Relaxed surfaces of Co3Ni5 (P2/m)

Miller indices refer to the conventional cell with roughly a = 5.0 Å, b = 3.5 Å, c = 5.5 Å, beta = 116.0°. A slab's termination, or an adsorbate's site, needn't be the most stable one. Unless it was free, the lattice is the bulk crystal's, which may come from another functional.

A (012) slab with O2H added as an adsorbate (30 Co, 1 H, 50 Ni and 2 O atoms, net moment 93.5 μB), relaxed in r2SCAN with the first 48 atoms held:
83
Lattice="2.6381 8.5847 0 -9.805 0 0 0 0 22.0872" pbc="T T F"
Ni -7.423 1.481 5.79
Ni -4.985 1.48 5.789
Ni -2.52 1.481 5.79
Ni -0.083 1.48 5.789
Co -8.613 3.625 5.821
Ni -6.164 3.625 5.796
Co -3.71 3.625 5.821
Ni -1.262 3.625 5.796
Ni -7.338 5.77 5.806
Co -4.881 5.755 5.837
Ni -2.436 5.77 5.806
Co 0.022 5.755 5.837
Co -6.05 7.917 5.819
Ni -3.599 7.932 5.799
Co -1.147 7.917 5.819
Ni 1.304 7.932 5.799
Co -8.638 0.743 7.757
Co -3.735 0.743 7.757
Ni -6.176 0.755 7.797
Ni -1.274 0.755 7.797
Ni -7.346 2.887 7.768
Co -4.898 2.9 7.77
Ni -2.443 2.887 7.768
Co 0.004 2.9 7.77
Co -6.066 5.049 7.767
Ni -3.612 5.027 7.778
Co -1.163 5.049 7.767
Ni 1.291 5.027 7.778
Ni -7.253 7.184 7.784
Ni -4.806 7.178 7.782
Ni -2.35 7.184 7.784
Ni 0.096 7.178 7.782
Ni -7.354 0 9.794
Co -4.902 0 9.794
Ni -2.451 0 9.794
Co 0 0 9.794
Ni -8.52 2.139 9.77
Ni -3.617 2.139 9.77
Co -6.069 2.15 9.799
Co -1.167 2.15 9.799
Ni -7.255 4.288 9.796
Ni -4.815 4.297 9.791
Ni -2.352 4.288 9.796
Ni 0.088 4.297 9.791
Co -6 6.434 9.788
Ni -3.549 6.446 9.817
Co -1.098 6.434 9.788
Ni 1.353 6.446 9.817
Ni -7.257 1.388 11.811
Ni -4.829 1.401 11.8
Ni -2.356 1.412 11.79
Ni 0.1 1.387 11.819
Co -6.003 3.545 11.822
Co -1.102 3.534 11.806
Ni -8.46 3.561 11.815
Ni -3.557 3.558 11.797
Co -7.159 5.689 11.805
Ni -4.725 5.707 11.843
Co -2.27 5.689 11.8
Ni 0.188 5.695 11.826
Ni -5.894 7.835 11.814
Co -3.428 7.848 11.831
Ni -0.987 7.838 11.774
Co 1.478 7.835 11.829
Co -1.14 0.66 13.749
Co -7.186 2.808 13.716
Co -2.292 2.825 13.742
Ni -3.56 0.665 13.771
Ni -4.723 2.808 13.769
Ni 0.147 2.826 13.772
Co -3.442 4.944 13.755
Ni -1.013 4.939 13.779
Ni -4.588 7.072 13.834
Ni -2.145 7.082 13.769
Ni 0.225 7.125 13.779
Ni -8.54 0.686 13.856
Co -5.979 0.686 13.851
Ni -5.871 4.939 13.874
Co 1.389 4.917 13.853
Ni -7.115 7.099 13.862
O -7.176 5.632 14.996
O -4.637 8.519 15.155
H -4.669 8.454 16.114

A (012) slab with O2H added as an adsorbate (30 Co, 1 H, 50 Ni and 2 O atoms, net moment 93.5 μB), relaxed in r2SCAN with the first 48 atoms held:
83
Lattice="2.6381 8.5847 0 -9.805 0 0 0 0 22.0872" pbc="T T F"
Ni -7.423 1.481 5.79
Ni -4.985 1.48 5.789
Ni -2.52 1.481 5.79
Ni -0.083 1.48 5.789
Co -8.613 3.625 5.821
Ni -6.164 3.625 5.796
Co -3.71 3.625 5.821
Ni -1.262 3.625 5.796
Ni -7.338 5.77 5.806
Co -4.881 5.755 5.837
Ni -2.436 5.77 5.806
Co 0.022 5.755 5.837
Co -6.05 7.917 5.819
Ni -3.599 7.932 5.799
Co -1.147 7.917 5.819
Ni 1.304 7.932 5.799
Co -8.638 0.743 7.757
Co -3.735 0.743 7.757
Ni -6.176 0.755 7.797
Ni -1.274 0.755 7.797
Ni -7.346 2.887 7.768
Co -4.898 2.9 7.77
Ni -2.443 2.887 7.768
Co 0.004 2.9 7.77
Co -6.066 5.049 7.767
Ni -3.612 5.027 7.778
Co -1.163 5.049 7.767
Ni 1.291 5.027 7.778
Ni -7.253 7.184 7.784
Ni -4.806 7.178 7.782
Ni -2.35 7.184 7.784
Ni 0.096 7.178 7.782
Ni -7.354 0 9.794
Co -4.902 0 9.794
Ni -2.451 0 9.794
Co 0 0 9.794
Ni -8.52 2.139 9.77
Ni -3.617 2.139 9.77
Co -6.069 2.15 9.799
Co -1.167 2.15 9.799
Ni -7.255 4.288 9.796
Ni -4.815 4.297 9.791
Ni -2.352 4.288 9.796
Ni 0.088 4.297 9.791
Co -6 6.434 9.788
Ni -3.549 6.446 9.817
Co -1.098 6.434 9.788
Ni 1.353 6.446 9.817
Ni -7.267 1.404 11.827
Ni -4.828 1.404 11.81
Ni -2.354 1.405 11.816
Ni 0.082 1.399 11.796
Co -6.014 3.534 11.818
Co -1.098 3.531 11.819
Ni -8.476 3.551 11.818
Ni -3.575 3.555 11.815
Co -7.182 5.686 11.8
Ni -4.726 5.698 11.8
Co -2.269 5.688 11.802
Ni 0.172 5.697 11.801
Ni -5.891 7.837 11.791
Ni -0.999 7.832 11.778
Co -3.44 7.851 11.835
Co 1.475 7.859 11.845
Co -2.315 2.865 13.722
Ni -8.48 0.619 13.81
Ni -3.563 0.628 13.768
Ni 0.177 2.844 13.837
Co -7.185 2.916 13.804
Ni -5.906 5.002 13.767
Co -3.462 4.98 13.75
Ni -1.019 4.974 13.782
Co 1.427 4.975 13.762
Ni -7.103 7.068 13.769
Ni -4.638 7.09 13.776
Ni -2.189 7.089 13.787
Ni 0.242 7.108 13.789
Co -6.001 0.618 13.857
Co -1.208 0.652 13.862
Ni -4.699 2.846 13.883
O -6.027 2.106 14.973
O 0.132 1.376 15.159
H 0.191 1.37 16.118

A (012) slab with O2H added as an adsorbate (30 Co, 1 H, 50 Ni and 2 O atoms, net moment 93.4 μB), relaxed in r2SCAN with the first 48 atoms held:
83
Lattice="2.6381 8.5847 0 -9.805 0 0 0 0 22.0872" pbc="T T F"
Ni -7.423 1.481 5.79
Ni -4.985 1.48 5.789
Ni -2.52 1.481 5.79
Ni -0.083 1.48 5.789
Co -8.613 3.625 5.821
Ni -6.164 3.625 5.796
Co -3.71 3.625 5.821
Ni -1.262 3.625 5.796
Ni -7.338 5.77 5.806
Co -4.881 5.755 5.837
Ni -2.436 5.77 5.806
Co 0.022 5.755 5.837
Co -6.05 7.917 5.819
Ni -3.599 7.932 5.799
Co -1.147 7.917 5.819
Ni 1.304 7.932 5.799
Co -8.638 0.743 7.757
Co -3.735 0.743 7.757
Ni -6.176 0.755 7.797
Ni -1.274 0.755 7.797
Ni -7.346 2.887 7.768
Co -4.898 2.9 7.77
Ni -2.443 2.887 7.768
Co 0.004 2.9 7.77
Co -6.066 5.049 7.767
Ni -3.612 5.027 7.778
Co -1.163 5.049 7.767
Ni 1.291 5.027 7.778
Ni -7.253 7.184 7.784
Ni -4.806 7.178 7.782
Ni -2.35 7.184 7.784
Ni 0.096 7.178 7.782
Ni -7.354 0 9.794
Co -4.902 0 9.794
Ni -2.451 0 9.794
Co 0 0 9.794
Ni -8.52 2.139 9.77
Ni -3.617 2.139 9.77
Co -6.069 2.15 9.799
Co -1.167 2.15 9.799
Ni -7.255 4.288 9.796
Ni -4.815 4.297 9.791
Ni -2.352 4.288 9.796
Ni 0.088 4.297 9.791
Co -6 6.434 9.788
Ni -3.549 6.446 9.817
Co -1.098 6.434 9.788
Ni 1.353 6.446 9.817
Ni -7.271 1.405 11.795
Ni -4.823 1.412 11.79
Ni -2.364 1.4 11.81
Ni 0.075 1.394 11.79
Ni -8.484 3.548 11.816
Co -1.104 3.532 11.826
Co -6.011 3.56 11.822
Ni -3.566 3.564 11.792
Co -7.167 5.691 11.812
Ni -4.736 5.704 11.818
Co -2.284 5.699 11.809
Ni 0.173 5.705 11.807
Ni -5.889 7.836 11.808
Co -3.454 7.842 11.845
Ni -0.995 7.836 11.783
Co 1.48 7.858 11.866
Co -7.161 2.848 13.722
Co -2.326 2.855 13.732
Co 1.389 4.944 13.732
Co -3.431 4.952 13.747
Ni -8.442 0.714 13.837
Co -6.021 0.674 13.751
Ni -3.607 0.652 13.78
Ni -4.74 2.81 13.764
Ni -1.014 4.965 13.781
Ni -7.154 7.069 13.826
Ni -2.177 7.103 13.792
Ni 0.216 7.104 13.789
Co -1.21 0.655 13.853
Ni 0.166 2.845 13.898
Ni -5.934 4.923 13.885
Ni -4.592 7.147 13.874
O 0.063 1.339 14.987
O -5.864 6.412 15.161
H -5.882 6.426 16.122

A (012) slab with O added as an adsorbate (30 Co, 50 Ni and 1 O atoms, net moment 93.3 μB), relaxed in r2SCAN with the first 48 atoms held:
81
Lattice="2.6381 8.5847 0 -9.805 0 0 0 0 22.0872" pbc="T T F"
Ni -7.423 1.481 5.79
Ni -4.985 1.48 5.789
Ni -2.52 1.481 5.79
Ni -0.083 1.48 5.789
Co -8.613 3.625 5.821
Ni -6.164 3.625 5.796
Co -3.71 3.625 5.821
Ni -1.262 3.625 5.796
Ni -7.338 5.77 5.806
Co -4.881 5.755 5.837
Ni -2.436 5.77 5.806
Co 0.022 5.755 5.837
Co -6.05 7.917 5.819
Ni -3.599 7.932 5.799
Co -1.147 7.917 5.819
Ni 1.304 7.932 5.799
Co -8.638 0.743 7.757
Co -3.735 0.743 7.757
Ni -6.176 0.755 7.797
Ni -1.274 0.755 7.797
Ni -7.346 2.887 7.768
Co -4.898 2.9 7.77
Ni -2.443 2.887 7.768
Co 0.004 2.9 7.77
Co -6.066 5.049 7.767
Ni -3.612 5.027 7.778
Co -1.163 5.049 7.767
Ni 1.291 5.027 7.778
Ni -7.253 7.184 7.784
Ni -4.806 7.178 7.782
Ni -2.35 7.184 7.784
Ni 0.096 7.178 7.782
Ni -7.354 0 9.794
Co -4.902 0 9.794
Ni -2.451 0 9.794
Co 0 0 9.794
Ni -8.52 2.139 9.77
Ni -3.617 2.139 9.77
Co -6.069 2.15 9.799
Co -1.167 2.15 9.799
Ni -7.255 4.288 9.796
Ni -4.815 4.297 9.791
Ni -2.352 4.288 9.796
Ni 0.088 4.297 9.791
Co -6 6.434 9.788
Ni -3.549 6.446 9.817
Co -1.098 6.434 9.788
Ni 1.353 6.446 9.817
Ni -7.261 1.409 11.8
Ni -4.811 1.398 11.798
Ni -2.363 1.413 11.812
Ni 0.083 1.397 11.799
Co -5.996 3.539 11.809
Co -1.1 3.53 11.82
Ni -8.457 3.56 11.801
Ni -3.541 3.562 11.835
Co -7.171 5.688 11.805
Ni -4.715 5.692 11.821
Co -2.265 5.681 11.833
Ni 0.168 5.691 11.83
Ni -5.892 7.83 11.78
Co -3.434 7.842 11.819
Ni -0.986 7.826 11.781
Co 1.475 7.838 11.819
Co -7.187 2.836 13.745
Ni -8.466 0.648 13.779
Co -1.113 0.649 13.761
Co -6.026 0.676 13.763
Ni -3.569 0.652 13.774
Ni -4.756 2.795 13.766
Ni 0.209 2.794 13.763
Ni -5.91 4.962 13.779
Co 1.457 4.967 13.76
Ni -7.079 7.104 13.791
Ni -4.65 7.112 13.786
Ni 0.264 7.113 13.783
Ni -2.186 7.153 13.782
Co -2.259 2.778 13.852
Co -3.495 5.003 13.866
Ni -0.959 4.98 13.882
O -2.258 4.227 14.995

A (012) slab with O added as an adsorbate (30 Co, 50 Ni and 1 O atoms, net moment 93.3 μB), relaxed in r2SCAN with the first 48 atoms held:
81
Lattice="2.6381 8.5847 0 -9.805 0 0 0 0 22.0872" pbc="T T F"
Ni -7.423 1.481 5.79
Ni -4.985 1.48 5.789
Ni -2.52 1.481 5.79
Ni -0.083 1.48 5.789
Co -8.613 3.625 5.821
Ni -6.164 3.625 5.796
Co -3.71 3.625 5.821
Ni -1.262 3.625 5.796
Ni -7.338 5.77 5.806
Co -4.881 5.755 5.837
Ni -2.436 5.77 5.806
Co 0.022 5.755 5.837
Co -6.05 7.917 5.819
Ni -3.599 7.932 5.799
Co -1.147 7.917 5.819
Ni 1.304 7.932 5.799
Co -8.638 0.743 7.757
Co -3.735 0.743 7.757
Ni -6.176 0.755 7.797
Ni -1.274 0.755 7.797
Ni -7.346 2.887 7.768
Co -4.898 2.9 7.77
Ni -2.443 2.887 7.768
Co 0.004 2.9 7.77
Co -6.066 5.049 7.767
Ni -3.612 5.027 7.778
Co -1.163 5.049 7.767
Ni 1.291 5.027 7.778
Ni -7.253 7.184 7.784
Ni -4.806 7.178 7.782
Ni -2.35 7.184 7.784
Ni 0.096 7.178 7.782
Ni -7.354 0 9.794
Co -4.902 0 9.794
Ni -2.451 0 9.794
Co 0 0 9.794
Ni -8.52 2.139 9.77
Ni -3.617 2.139 9.77
Co -6.069 2.15 9.799
Co -1.167 2.15 9.799
Ni -7.255 4.288 9.796
Ni -4.815 4.297 9.791
Ni -2.352 4.288 9.796
Ni 0.088 4.297 9.791
Co -6 6.434 9.788
Ni -3.549 6.446 9.817
Co -1.098 6.434 9.788
Ni 1.353 6.446 9.817
Ni -7.263 1.409 11.798
Ni -4.827 1.396 11.812
Ni -2.363 1.413 11.798
Ni 0.093 1.401 11.805
Co -6.014 3.524 11.83
Co -1.105 3.54 11.809
Ni -8.45 3.554 11.823
Ni -3.558 3.56 11.798
Co -7.173 5.683 11.813
Ni -4.729 5.7 11.807
Co -2.273 5.692 11.807
Ni 0.175 5.699 11.812
Ni -5.897 7.843 11.801
Ni -0.996 7.836 11.785
Co 1.469 7.845 11.824
Co -3.439 7.855 11.844
Co -2.29 2.832 13.743
Co -5.955 0.644 13.839
Ni -3.549 0.655 13.781
Co -1.116 0.674 13.76
Ni -4.703 2.845 13.765
Ni 0.126 2.847 13.764
Co -7.215 2.901 13.838
Ni -5.912 4.971 13.78
Co -3.452 4.964 13.759
Ni -1.012 4.972 13.783
Co 1.436 4.992 13.776
Ni -7.098 7.109 13.793
Ni -4.648 7.065 13.781
Ni -2.174 7.104 13.79
Ni 0.249 7.117 13.795
Ni -8.508 0.656 13.861
O -7.208 1.422 14.952

A (012) slab with O added as an adsorbate (30 Co, 50 Ni and 1 O atoms, net moment 93.1 μB), relaxed in r2SCAN with the first 48 atoms held:
81
Lattice="2.6381 8.5847 0 -9.805 0 0 0 0 22.0872" pbc="T T F"
Ni -7.423 1.481 5.79
Ni -4.985 1.48 5.789
Ni -2.52 1.481 5.79
Ni -0.083 1.48 5.789
Co -8.613 3.625 5.821
Ni -6.164 3.625 5.796
Co -3.71 3.625 5.821
Ni -1.262 3.625 5.796
Ni -7.338 5.77 5.806
Co -4.881 5.755 5.837
Ni -2.436 5.77 5.806
Co 0.022 5.755 5.837
Co -6.05 7.917 5.819
Ni -3.599 7.932 5.799
Co -1.147 7.917 5.819
Ni 1.304 7.932 5.799
Co -8.638 0.743 7.757
Co -3.735 0.743 7.757
Ni -6.176 0.755 7.797
Ni -1.274 0.755 7.797
Ni -7.346 2.887 7.768
Co -4.898 2.9 7.77
Ni -2.443 2.887 7.768
Co 0.004 2.9 7.77
Co -6.066 5.049 7.767
Ni -3.612 5.027 7.778
Co -1.163 5.049 7.767
Ni 1.291 5.027 7.778
Ni -7.253 7.184 7.784
Ni -4.806 7.178 7.782
Ni -2.35 7.184 7.784
Ni 0.096 7.178 7.782
Ni -7.354 0 9.794
Co -4.902 0 9.794
Ni -2.451 0 9.794
Co 0 0 9.794
Ni -8.52 2.139 9.77
Ni -3.617 2.139 9.77
Co -6.069 2.15 9.799
Co -1.167 2.15 9.799
Ni -7.255 4.288 9.796
Ni -4.815 4.297 9.791
Ni -2.352 4.288 9.796
Ni 0.088 4.297 9.791
Co -6 6.434 9.788
Ni -3.549 6.446 9.817
Co -1.098 6.434 9.788
Ni 1.353 6.446 9.817
Ni -7.27 1.396 11.815
Ni -4.817 1.401 11.792
Ni -2.352 1.396 11.809
Ni 0.087 1.391 11.813
Co -5.997 3.532 11.807
Co -1.099 3.528 11.813
Ni -8.45 3.55 11.8
Ni -3.55 3.553 11.805
Co -7.168 5.695 11.819
Ni -4.725 5.694 11.813
Co -2.271 5.686 11.809
Ni 0.18 5.689 11.81
Ni -5.888 7.833 11.802
Co -3.43 7.842 11.825
Ni -0.988 7.83 11.782
Co 1.484 7.841 11.851
Co -7.177 2.833 13.739
Co -2.282 2.816 13.741
Ni -3.572 0.645 13.775
Co -6 0.664 13.753
Ni -4.725 2.808 13.774
Ni 0.178 2.859 13.769
Ni -5.898 4.947 13.771
Co -3.448 4.95 13.761
Ni -1.007 4.957 13.785
Co 1.455 4.953 13.759
Ni -4.592 7.068 13.784
Ni -2.176 7.098 13.793
Ni 0.229 7.079 13.778
Ni -8.405 0.702 13.869
Co -1.157 0.679 13.867
Ni -7.085 7.049 13.902
O -7.058 8.564 14.974

A (012) slab (12 Co and 20 Ni atoms, net moment 35 μB), relaxed in RPBE:
32
Lattice="5.0199 0 0 -2.4385 8.7063 0 0 0 20.2105" pbc="T T F"
Ni 2.476 1.451 7.045
Ni 1.284 7.989 7.05
Ni -0.03 1.462 7.053
Co 1.232 3.632 7.075
Ni 3.755 3.646 7.058
Co 0.003 5.8 7.092
Ni 2.522 5.813 7.059
Co -1.226 7.989 7.079
Co 1.229 0.727 9.043
Ni 3.75 0.742 9.104
Co 0.001 2.913 9.065
Ni 2.516 2.898 9.082
Co -1.225 5.099 9.062
Ni 1.279 5.067 9.059
Ni 0.029 7.255 9.075
Ni 2.557 7.267 9.093
Ni 2.504 0.006 11.128
Ni 1.27 2.162 11.107
Ni 0.025 4.343 11.117
Ni 2.552 4.356 11.135
Co -1.214 6.511 11.149
Co 2.58 8.697 11.145
Co 3.791 2.177 11.168
Ni 1.302 6.543 11.152
Co 3.808 3.621 13.131
Co 2.578 5.811 13.118
Co 1.349 7.978 13.136
Ni 0.03 1.441 13.158
Ni 2.543 1.453 13.165
Ni 1.298 3.621 13.161
Ni 0.059 5.797 13.152
Ni -1.174 7.964 13.153

A (012) slab with C added as an adsorbate (1 C, 12 Co and 20 Ni atoms, net moment 33.3 μB), relaxed in RPBE with the first 16 atoms held:
33
Lattice="5.0199 0 0 -2.4385 8.7063 0 0 0 20.2105" pbc="T T F"
Ni -0.03 1.462 5.803
Ni 2.476 1.451 5.795
Co 1.232 3.632 5.825
Ni 3.755 3.646 5.808
Co 0.003 5.8 5.842
Ni 2.522 5.813 5.809
Co -1.226 7.989 5.829
Ni 1.284 7.989 5.8
Co 1.229 0.727 7.793
Co 0.001 2.913 7.815
Ni 2.516 2.898 7.832
Co -1.225 5.099 7.812
Ni 1.279 5.067 7.809
Ni 0.029 7.255 7.825
Ni 2.557 7.267 7.843
Ni 3.75 0.742 7.854
Ni 2.505 0.011 9.874
Ni 1.272 2.17 9.859
Co 3.787 2.182 9.912
Ni 0.036 4.347 9.871
Ni 2.567 4.36 9.864
Co -1.207 6.508 9.892
Ni 1.307 6.537 9.909
Co 2.582 8.701 9.893
Ni 0.031 1.433 11.911
Ni 2.556 1.43 11.909
Co 3.878 3.599 11.923
Ni 0.055 5.84 11.896
Co 2.564 5.913 11.922
Ni -1.166 7.989 11.898
Co 1.344 8.011 11.88
Ni 1.287 3.609 11.971
C 2.627 4.411 12.864

A (012) slab with C added as an adsorbate (1 C, 12 Co and 20 Ni atoms, net moment 33.4 μB), relaxed in RPBE with the first 16 atoms held:
33
Lattice="5.0199 0 0 -2.4385 8.7063 0 0 0 20.2105" pbc="T T F"
Ni -0.03 1.462 5.803
Ni 2.476 1.451 5.795
Co 1.232 3.632 5.825
Ni 3.755 3.646 5.808
Co 0.003 5.8 5.842
Ni 2.522 5.813 5.809
Co -1.226 7.989 5.829
Ni 1.284 7.989 5.8
Co 1.229 0.727 7.793
Co 0.001 2.913 7.815
Ni 2.516 2.898 7.832
Co -1.225 5.099 7.812
Ni 1.279 5.067 7.809
Ni 0.029 7.255 7.825
Ni 2.557 7.267 7.843
Ni 3.75 0.742 7.854
Ni 2.494 0.001 9.873
Co 5.016 0.005 9.879
Ni 1.271 2.16 9.856
Co 3.791 2.178 9.909
Ni 0.029 4.348 9.867
Ni 2.552 4.356 9.87
Co -1.205 6.512 9.88
Ni 1.306 6.551 9.91
Ni 0.037 1.483 11.899
Ni 2.556 1.469 11.904
Ni 1.312 3.63 11.898
Co 3.821 3.623 11.864
Co 2.601 5.75 11.944
Ni 0.077 5.78 11.9
Ni -1.13 7.996 11.995
Co 1.335 8.03 11.963
C 2.55 7.209 12.945
